Relaxed structures from a DFT study of W(CO)6 adsorbed on chlorinated rutile TiO2(110), with 2.6 terminal Cl and 2.6 bridging Cl per nm²

They can include metastable forms and reference structures, such as a clean host or a free molecule. Learned potentials proposed many of the starting structures, and made any amorphous part.

A slab (C6Cl6H12O81Ti36W), relaxed in r2SCAN+rVV10 with the first 54 atoms held:
142
Lattice="10.9719 0 0 3.3121 10.4601 0 0 0 32" pbc="T T F"
H 0.694 0.504 5
H 3.074 2.247 5
H 5.455 3.991 5
H 7.835 5.734 5
H 10.216 7.477 5
H 12.597 9.221 5
H 6.2 1.511 5.433
O 2.484 1.582 5.391
O 4.865 3.325 5.391
H 8.581 3.255 5.433
H 10.962 4.998 5.433
O 7.245 5.068 5.391
H 2.371 6.741 5.433
O 9.626 6.812 5.391
H 4.751 8.485 5.433
O 12.007 8.555 5.391
H 7.132 10.228 5.433
O 3.415 10.299 5.391
O 6.676 0.872 6.001
O 9.057 2.615 6.001
O 11.438 4.358 6.001
O 2.846 6.102 6.001
O 5.227 7.845 6.001
O 7.608 9.588 6.001
Ti 0 0 7.27
Ti 5.486 0 7.27
O 9.032 0.152 7.27
O 4.321 1.591 7.27
Ti 2.381 1.743 7.27
Ti 7.867 1.743 7.27
O 11.413 1.895 7.27
O 6.701 3.335 7.27
Ti 4.761 3.487 7.27
Ti 10.247 3.487 7.27
O 2.821 3.639 7.27
O 9.082 5.078 7.27
Ti 1.656 5.23 7.27
Ti 7.142 5.23 7.27
O 5.202 5.382 7.27
O 11.463 6.821 7.27
Ti 4.037 6.973 7.27
Ti 9.523 6.973 7.27
O 7.583 7.125 7.27
O 2.871 8.565 7.27
Ti 6.417 8.717 7.27
Ti 11.903 8.717 7.27
O 9.963 8.869 7.27
O 5.252 10.308 7.27
O 6.676 0.872 8.538
O 9.057 2.615 8.538
O 11.438 4.358 8.538
O 2.846 6.102 8.538
O 5.227 7.845 8.538
O 7.608 9.588 8.538
O 2.419 1.745 9.297
O 4.764 3.456 9.294
O 7.164 5.217 9.275
O 9.552 6.973 9.292
O 11.906 8.7 9.282
O 3.339 10.457 9.267
Ti 5.909 4.305 10.447
Ti 13.105 9.567 10.374
O 8.628 0.709 10.529
Ti 1.293 0.924 10.483
O 10.999 2.452 10.532
Ti 9.073 2.619 10.549
O 7.138 2.75 10.545
O 2.418 4.203 10.54
O 9.504 4.489 10.543
O 4.801 5.946 10.523
Ti 8.362 6.118 10.47
O 11.895 6.247 10.539
O 7.182 7.688 10.528
O 3.298 7.991 10.533
O 9.567 9.437 10.547
Ti 7.612 9.59 10.527
O 5.689 9.732 10.539
Ti 6.698 0.848 10.574
O 4.766 1.009 10.572
Ti 11.463 4.345 10.594
Ti 2.86 6.092 10.554
Ti 5.237 7.83 10.646
Ti 10.683 7.787 10.63
Ti 3.6 2.619 10.731
O 2.382 1.723 11.841
O 4.801 3.5 11.837
O 7.162 5.215 11.77
O 9.527 6.96 11.821
O 11.928 8.722 11.828
O 14.28 10.452 11.764
O 11.466 4.357 12.5
O 2.86 6.092 12.498
O 5.235 7.834 12.537
O 7.617 9.571 12.505
O 6.72 0.871 12.584
O 9.066 2.587 12.566
Ti 7.158 5.223 13.539
Ti 3.334 10.45 13.528
Ti 7.893 1.756 13.693
Ti 11.899 8.726 13.662
O 11.414 1.865 13.818
O 9.078 5.066 13.821
O 5.26 5.393 13.804
Ti 3.941 6.899 13.805
O 7.57 7.082 13.81
O 2.898 8.586 13.816
Ti 6.483 8.734 13.8
O 9.995 8.856 13.841
O 5.226 10.278 13.807
O 9.072 0.143 13.87
O 4.344 1.597 13.879
O 6.749 3.34 13.851
O 2.856 3.599 13.871
Ti 10.4 3.576 13.856
O 11.463 6.845 13.858
Ti 8.691 10.401 13.889
Ti 2.373 1.722 14.04
Ti 4.784 3.506 14.03
Ti 1.698 5.228 13.955
Ti 9.537 6.952 14.007
O 11.475 4.372 15.03
O 2.863 6.11 15.023
O 7.589 9.555 14.995
Cl 6.683 0.778 15.662
Cl 9.121 2.644 15.65
Cl 5.237 7.84 15.657
O 12.131 8.65 15.924
Cl 2.24 1.596 16.249
Cl 4.885 3.675 16.241
Cl 9.379 6.928 16.237
C 12.319 8.163 16.961
O 11.361 4.585 18.036
C 11.771 5.614 18.295
O 4.502 6.264 18.38
C 3.456 6.7 18.498
W 12.541 7.458 18.82
C 10.654 8.157 19.218
C 13.362 9.258 19.347
O 9.605 8.545 19.445
O 13.827 10.263 19.627
C 12.658 6.84 20.789
O 12.706 6.521 21.882

A slab (C6Cl6H12O81Ti36W), relaxed in r2SCAN+rVV10 with the first 54 atoms held:
142
Lattice="10.9719 0 0 3.3121 10.4601 0 0 0 32" pbc="T T F"
H 0.694 0.504 5
H 3.074 2.247 5
H 5.455 3.991 5
H 7.835 5.734 5
H 10.216 7.477 5
H 12.597 9.221 5
H 6.2 1.511 5.433
O 2.484 1.582 5.391
O 4.865 3.325 5.391
H 8.581 3.255 5.433
H 10.962 4.998 5.433
O 7.245 5.068 5.391
H 2.371 6.741 5.433
O 9.626 6.812 5.391
H 4.751 8.485 5.433
O 12.007 8.555 5.391
H 7.132 10.228 5.433
O 3.415 10.299 5.391
O 6.676 0.872 6.001
O 9.057 2.615 6.001
O 11.438 4.358 6.001
O 2.846 6.102 6.001
O 5.227 7.845 6.001
O 7.608 9.588 6.001
Ti 0 0 7.27
Ti 5.486 0 7.27
O 9.032 0.152 7.27
O 4.321 1.591 7.27
Ti 2.381 1.743 7.27
Ti 7.867 1.743 7.27
O 11.413 1.895 7.27
O 6.701 3.335 7.27
Ti 4.761 3.487 7.27
Ti 10.247 3.487 7.27
O 2.821 3.639 7.27
O 9.082 5.078 7.27
Ti 1.656 5.23 7.27
Ti 7.142 5.23 7.27
O 5.202 5.382 7.27
O 11.463 6.821 7.27
Ti 4.037 6.973 7.27
Ti 9.523 6.973 7.27
O 7.583 7.125 7.27
O 2.871 8.565 7.27
Ti 6.417 8.717 7.27
Ti 11.903 8.717 7.27
O 9.963 8.869 7.27
O 5.252 10.308 7.27
O 6.676 0.872 8.538
O 9.057 2.615 8.538
O 11.438 4.358 8.538
O 2.846 6.102 8.538
O 5.227 7.845 8.538
O 7.608 9.588 8.538
O 2.418 1.745 9.297
O 4.763 3.456 9.295
O 7.163 5.218 9.275
O 9.551 6.973 9.292
O 11.905 8.701 9.282
O 3.339 10.458 9.267
Ti 5.908 4.307 10.447
Ti 13.104 9.569 10.374
O 8.627 0.71 10.53
Ti 1.292 0.925 10.484
O 10.998 2.453 10.533
Ti 9.071 2.621 10.549
O 7.137 2.751 10.544
O 2.417 4.204 10.541
O 9.503 4.489 10.542
O 4.8 5.947 10.524
Ti 8.36 6.12 10.47
O 11.894 6.248 10.539
O 7.181 7.688 10.529
O 3.297 7.992 10.532
O 9.566 9.438 10.547
Ti 7.61 9.592 10.527
O 5.688 9.732 10.539
Ti 6.698 0.849 10.574
O 4.765 1.01 10.571
Ti 11.463 4.346 10.594
Ti 2.859 6.095 10.554
Ti 5.236 7.831 10.646
Ti 10.681 7.788 10.629
Ti 3.599 2.62 10.732
O 2.381 1.723 11.842
O 4.801 3.501 11.838
O 7.162 5.215 11.77
O 9.526 6.96 11.82
O 11.927 8.723 11.828
O 14.279 10.453 11.764
O 11.464 4.359 12.5
O 2.858 6.094 12.499
O 5.233 7.836 12.537
O 7.615 9.573 12.505
O 6.718 0.873 12.584
O 9.063 2.589 12.567
Ti 7.156 5.225 13.539
Ti 3.332 10.452 13.528
Ti 7.891 1.758 13.693
Ti 11.898 8.728 13.661
O 11.412 1.867 13.818
O 9.075 5.068 13.821
O 5.257 5.395 13.804
Ti 3.939 6.901 13.806
O 7.568 7.084 13.809
O 2.896 8.588 13.818
Ti 6.48 8.736 13.8
O 9.992 8.858 13.839
O 5.224 10.28 13.808
O 9.07 0.145 13.869
O 4.342 1.599 13.88
O 6.747 3.342 13.852
O 2.854 3.601 13.872
Ti 10.398 3.578 13.857
O 11.461 6.847 13.858
Ti 8.69 10.402 13.889
Ti 2.372 1.724 14.041
Ti 4.782 3.509 14.032
Ti 1.696 5.23 13.957
Ti 9.534 6.954 14.006
O 11.472 4.374 15.031
O 2.86 6.112 15.023
O 7.587 9.556 14.995
Cl 6.681 0.78 15.662
Cl 9.119 2.645 15.65
Cl 5.237 7.84 15.658
O 12.122 8.658 15.92
Cl 2.237 1.598 16.25
Cl 4.882 3.681 16.242
Cl 9.372 6.931 16.236
C 12.3 8.185 16.965
O 11.336 4.624 18.064
C 11.742 5.656 18.322
O 4.465 6.302 18.406
C 3.421 6.744 18.525
W 12.506 7.505 18.834
C 10.613 8.203 19.207
C 13.312 9.317 19.345
O 9.561 8.591 19.418
O 13.765 10.33 19.615
C 12.61 6.914 20.813
O 12.649 6.612 21.912

A slab (C6Cl6H12O81Ti36W), relaxed in r2SCAN+rVV10 with the first 54 atoms held:
142
Lattice="10.9719 0 0 3.3121 10.4601 0 0 0 32" pbc="T T F"
H 0.694 0.504 5
H 3.074 2.247 5
H 5.455 3.991 5
H 7.835 5.734 5
H 10.216 7.477 5
H 12.597 9.221 5
H 6.2 1.511 5.433
O 2.484 1.582 5.391
O 4.865 3.325 5.391
H 8.581 3.255 5.433
H 10.962 4.998 5.433
O 7.245 5.068 5.391
H 2.371 6.741 5.433
O 9.626 6.812 5.391
H 4.751 8.485 5.433
O 12.007 8.555 5.391
H 7.132 10.228 5.433
O 3.415 10.299 5.391
O 6.676 0.872 6.001
O 9.057 2.615 6.001
O 11.438 4.358 6.001
O 2.846 6.102 6.001
O 5.227 7.845 6.001
O 7.608 9.588 6.001
Ti 0 0 7.27
Ti 5.486 0 7.27
O 9.032 0.152 7.27
O 4.321 1.591 7.27
Ti 2.381 1.743 7.27
Ti 7.867 1.743 7.27
O 11.413 1.895 7.27
O 6.701 3.335 7.27
Ti 4.761 3.487 7.27
Ti 10.247 3.487 7.27
O 2.821 3.639 7.27
O 9.082 5.078 7.27
Ti 1.656 5.23 7.27
Ti 7.142 5.23 7.27
O 5.202 5.382 7.27
O 11.463 6.821 7.27
Ti 4.037 6.973 7.27
Ti 9.523 6.973 7.27
O 7.583 7.125 7.27
O 2.871 8.565 7.27
Ti 6.417 8.717 7.27
Ti 11.903 8.717 7.27
O 9.963 8.869 7.27
O 5.252 10.308 7.27
O 6.676 0.872 8.538
O 9.057 2.615 8.538
O 11.438 4.358 8.538
O 2.846 6.102 8.538
O 5.227 7.845 8.538
O 7.608 9.588 8.538
O 2.419 1.745 9.297
O 4.764 3.456 9.295
O 7.164 5.217 9.275
O 9.552 6.973 9.291
O 11.907 8.7 9.281
O 3.34 10.458 9.267
Ti 5.906 4.31 10.447
Ti 13.103 9.571 10.372
O 8.629 0.71 10.53
Ti 1.296 0.921 10.484
O 11 2.452 10.534
Ti 9.073 2.618 10.549
O 7.138 2.751 10.545
O 2.418 4.203 10.541
O 9.505 4.489 10.542
O 4.801 5.946 10.523
Ti 8.367 6.113 10.47
O 11.895 6.247 10.539
O 7.182 7.687 10.529
O 3.298 7.992 10.533
O 9.567 9.437 10.547
Ti 7.614 9.584 10.528
O 5.689 9.731 10.538
Ti 6.693 0.854 10.573
O 4.766 1.009 10.572
Ti 11.466 4.342 10.594
Ti 2.856 6.098 10.554
Ti 5.237 7.83 10.646
Ti 10.681 7.788 10.629
Ti 3.6 2.619 10.732
O 2.383 1.722 11.842
O 4.801 3.5 11.838
O 7.163 5.217 11.771
O 9.529 6.958 11.819
O 11.928 8.724 11.825
O 3.31 10.45 11.763
O 11.467 4.358 12.502
O 2.859 6.092 12.498
O 5.235 7.835 12.538
O 7.615 9.569 12.506
O 6.717 0.873 12.583
O 9.066 2.59 12.566
Ti 7.158 5.225 13.539
Ti 3.335 10.452 13.527
Ti 7.892 1.758 13.69
Ti 11.895 8.732 13.658
O 11.415 1.865 13.819
O 9.078 5.065 13.82
O 5.258 5.393 13.8
Ti 3.938 6.903 13.802
O 7.576 7.082 13.819
O 2.895 8.589 13.825
Ti 6.483 8.732 13.805
O 9.991 8.856 13.839
O 5.226 10.275 13.812
O 9.072 0.15 13.86
O 4.344 1.599 13.88
O 6.75 3.343 13.851
O 2.856 3.599 13.876
Ti 10.402 3.576 13.855
O 11.469 6.851 13.856
Ti 8.691 10.4 13.888
Ti 2.377 1.721 14.043
Ti 4.784 3.511 14.033
Ti 1.698 5.229 13.961
Ti 9.542 6.947 14.013
O 11.473 4.373 15.034
O 2.862 6.115 15.022
O 7.588 9.556 14.997
Cl 9.12 2.641 15.65
Cl 6.679 0.785 15.66
Cl 5.242 7.819 15.658
O 12.084 8.727 15.917
Cl 4.891 3.688 16.243
Cl 9.426 6.904 16.241
Cl 2.246 1.588 16.251
C 12.308 8.441 17.018
O 2.082 4.923 17.948
C 1.961 5.998 18.3
C 3.704 8.361 18.771
O 4.815 8.619 18.764
W 12.668 7.95 18.922
C 10.676 7.591 19.273
O 9.58 7.409 19.528
C 12.368 9.901 19.471
O 8.882 0.534 19.75
C 13.025 7.389 20.881
O 2.248 7.075 21.959

A slab (C6Cl6H12O81Ti36W), relaxed in r2SCAN+rVV10 with the first 54 atoms held:
142
Lattice="10.9719 0 0 3.3121 10.4601 0 0 0 32" pbc="T T F"
H 0.694 0.504 5
H 3.074 2.247 5
H 5.455 3.991 5
H 7.835 5.734 5
H 10.216 7.477 5
H 12.597 9.221 5
H 6.2 1.511 5.433
O 2.484 1.582 5.391
O 4.865 3.325 5.391
H 8.581 3.255 5.433
H 10.962 4.998 5.433
O 7.245 5.068 5.391
H 2.371 6.741 5.433
O 9.626 6.812 5.391
H 4.751 8.485 5.433
O 12.007 8.555 5.391
H 7.132 10.228 5.433
O 3.415 10.299 5.391
O 6.676 0.872 6.001
O 9.057 2.615 6.001
O 11.438 4.358 6.001
O 2.846 6.102 6.001
O 5.227 7.845 6.001
O 7.608 9.588 6.001
Ti 0 0 7.27
Ti 5.486 0 7.27
O 9.032 0.152 7.27
O 4.321 1.591 7.27
Ti 2.381 1.743 7.27
Ti 7.867 1.743 7.27
O 11.413 1.895 7.27
O 6.701 3.335 7.27
Ti 4.761 3.487 7.27
Ti 10.247 3.487 7.27
O 2.821 3.639 7.27
O 9.082 5.078 7.27
Ti 1.656 5.23 7.27
Ti 7.142 5.23 7.27
O 5.202 5.382 7.27
O 11.463 6.821 7.27
Ti 4.037 6.973 7.27
Ti 9.523 6.973 7.27
O 7.583 7.125 7.27
O 2.871 8.565 7.27
Ti 6.417 8.717 7.27
Ti 11.903 8.717 7.27
O 9.963 8.869 7.27
O 5.252 10.308 7.27
O 6.676 0.872 8.538
O 9.057 2.615 8.538
O 11.438 4.358 8.538
O 2.846 6.102 8.538
O 5.227 7.845 8.538
O 7.608 9.588 8.538
O 2.419 1.745 9.297
O 4.764 3.456 9.295
O 7.164 5.217 9.275
O 9.552 6.973 9.291
O 11.906 8.7 9.281
O 3.34 10.458 9.267
Ti 5.909 4.306 10.447
Ti 13.105 9.569 10.372
O 8.628 0.71 10.53
Ti 1.293 0.925 10.484
O 10.999 2.453 10.534
Ti 9.072 2.621 10.549
O 7.138 2.751 10.545
O 2.418 4.203 10.541
O 9.504 4.489 10.542
O 4.801 5.947 10.524
Ti 8.362 6.12 10.47
O 11.895 6.248 10.539
O 7.182 7.688 10.529
O 3.298 7.992 10.533
O 9.566 9.437 10.548
Ti 7.611 9.591 10.528
O 5.689 9.732 10.538
Ti 6.698 0.848 10.572
O 4.766 1.009 10.572
Ti 11.463 4.346 10.594
Ti 2.86 6.093 10.554
Ti 5.236 7.832 10.646
Ti 10.682 7.786 10.629
Ti 3.6 2.62 10.733
O 2.383 1.722 11.842
O 4.801 3.5 11.838
O 7.163 5.217 11.771
O 9.528 6.958 11.819
O 11.927 8.725 11.825
O 3.31 10.45 11.763
O 11.466 4.359 12.502
O 2.859 6.093 12.498
O 5.235 7.836 12.538
O 7.614 9.57 12.506
O 6.717 0.873 12.583
O 9.065 2.591 12.566
Ti 7.157 5.225 13.539
Ti 3.334 10.453 13.527
Ti 7.891 1.758 13.69
Ti 11.894 8.732 13.657
O 11.415 1.865 13.819
O 9.078 5.066 13.82
O 5.258 5.393 13.8
Ti 3.937 6.904 13.802
O 7.575 7.082 13.82
O 2.894 8.589 13.825
Ti 6.482 8.733 13.805
O 9.99 8.857 13.839
O 5.225 10.276 13.812
O 9.072 0.15 13.86
O 4.343 1.6 13.88
O 6.749 3.343 13.852
O 2.855 3.6 13.876
Ti 10.401 3.576 13.855
O 11.469 6.852 13.856
Ti 8.69 10.401 13.888
Ti 2.377 1.722 14.043
Ti 4.783 3.512 14.033
Ti 1.698 5.229 13.962
Ti 9.541 6.948 14.014
O 11.472 4.373 15.034
O 2.861 6.116 15.023
O 7.588 9.556 14.997
Cl 6.678 0.786 15.66
Cl 9.12 2.641 15.65
Cl 5.241 7.82 15.658
O 12.083 8.73 15.916
Cl 4.888 3.689 16.244
Cl 9.428 6.904 16.242
Cl 2.245 1.591 16.251
C 12.304 8.453 17.019
O 2.02 4.935 17.96
C 1.914 6.012 18.313
C 3.697 8.34 18.779
O 4.813 8.574 18.773
W 12.653 7.969 18.928
C 10.653 7.652 19.273
O 9.552 7.495 19.524
C 12.389 9.929 19.464
O 8.924 0.567 19.736
C 12.991 7.411 20.891
O 13.175 7.096 21.971

A slab (C6Cl6H12O81Ti36W), relaxed in r2SCAN+rVV10 with the first 54 atoms held:
142
Lattice="10.9719 0 0 3.3121 10.4601 0 0 0 32" pbc="T T F"
H 0.694 0.504 5
H 3.074 2.247 5
H 5.455 3.991 5
H 7.835 5.734 5
H 10.216 7.477 5
H 12.597 9.221 5
H 6.2 1.511 5.433
O 2.484 1.582 5.391
O 4.865 3.325 5.391
H 8.581 3.255 5.433
H 10.962 4.998 5.433
O 7.245 5.068 5.391
H 2.371 6.741 5.433
O 9.626 6.812 5.391
H 4.751 8.485 5.433
O 12.007 8.555 5.391
H 7.132 10.228 5.433
O 3.415 10.299 5.391
O 6.676 0.872 6.001
O 9.057 2.615 6.001
O 11.438 4.358 6.001
O 2.846 6.102 6.001
O 5.227 7.845 6.001
O 7.608 9.588 6.001
Ti 0 0 7.27
Ti 5.486 0 7.27
O 9.032 0.152 7.27
O 4.321 1.591 7.27
Ti 2.381 1.743 7.27
Ti 7.867 1.743 7.27
O 11.413 1.895 7.27
O 6.701 3.335 7.27
Ti 4.761 3.487 7.27
Ti 10.247 3.487 7.27
O 2.821 3.639 7.27
O 9.082 5.078 7.27
Ti 1.656 5.23 7.27
Ti 7.142 5.23 7.27
O 5.202 5.382 7.27
O 11.463 6.821 7.27
Ti 4.037 6.973 7.27
Ti 9.523 6.973 7.27
O 7.583 7.125 7.27
O 2.871 8.565 7.27
Ti 6.417 8.717 7.27
Ti 11.903 8.717 7.27
O 9.963 8.869 7.27
O 5.252 10.308 7.27
O 6.676 0.872 8.538
O 9.057 2.615 8.538
O 11.438 4.358 8.538
O 2.846 6.102 8.538
O 5.227 7.845 8.538
O 7.608 9.588 8.538
O 0.036 0.007 9.274
O 2.406 1.739 9.31
O 4.762 3.457 9.294
O 7.162 5.218 9.278
O 9.54 6.966 9.278
O 11.918 8.71 9.271
Ti 5.91 4.311 10.443
Ti 13.124 9.587 10.371
O 8.628 0.711 10.533
Ti 1.289 0.924 10.523
O 10.998 2.453 10.547
Ti 9.069 2.624 10.549
O 7.138 2.753 10.544
O 2.416 4.202 10.543
O 9.504 4.489 10.54
O 4.801 5.948 10.528
Ti 8.358 6.119 10.495
O 11.895 6.247 10.525
O 7.18 7.688 10.533
O 3.299 7.993 10.531
O 9.565 9.438 10.539
Ti 7.609 9.592 10.527
O 5.688 9.731 10.546
Ti 6.697 0.849 10.57
O 4.763 1.008 10.568
Ti 11.464 4.344 10.596
Ti 2.858 6.097 10.552
Ti 5.235 7.833 10.65
Ti 10.668 7.776 10.575
Ti 3.6 2.621 10.723
O 4.801 3.5 11.833
O 7.169 5.218 11.778
O 9.538 6.961 11.801
O 11.922 8.714 11.777
O 14.276 10.439 11.806
O 2.39 1.724 11.857
O 11.459 4.37 12.505
O 2.852 6.095 12.495
O 5.23 7.845 12.546
O 7.61 9.568 12.509
O 6.702 0.881 12.574
O 9.065 2.595 12.57
Ti 7.166 5.232 13.55
Ti 11.885 8.727 13.556
Ti 3.325 10.453 13.608
Ti 7.887 1.756 13.682
O 9.02 0.127 13.835
O 11.417 1.871 13.828
O 6.751 3.349 13.844
O 5.265 5.401 13.785
Ti 3.932 6.902 13.798
O 7.586 7.089 13.845
O 2.839 8.56 13.84
Ti 6.477 8.743 13.814
O 9.986 8.861 13.829
O 5.223 10.278 13.829
O 4.352 1.607 13.875
O 2.859 3.606 13.865
Ti 10.4 3.581 13.861
O 9.084 5.084 13.85
O 11.476 6.867 13.883
Ti 8.688 10.405 13.883
Ti 2.387 1.738 14.037
Ti 4.791 3.522 14.022
Ti 1.694 5.236 13.965
Ti 9.543 6.968 14.068
O 11.477 4.369 15.038
O 2.878 6.096 15.017
O 7.584 9.568 15
Cl 9.1 2.659 15.648
Cl 6.691 0.769 15.658
Cl 5.252 7.797 15.669
O 14.12 10.361 15.875
Cl 4.918 3.716 16.231
Cl 2.335 1.653 16.255
Cl 9.517 7 16.286
C 13.946 9.967 16.949
O 2.547 6.277 17.994
C 2.623 7.378 18.279
C 11.673 9.507 18.717
O 10.537 9.59 18.658
W 13.72 9.36 18.837
O 5.93 9.116 19
C 4.795 9.2 18.951
C 10.513 0.866 19.412
O 10.569 1.963 19.717
C 13.574 8.799 20.824
O 13.505 8.503 21.922
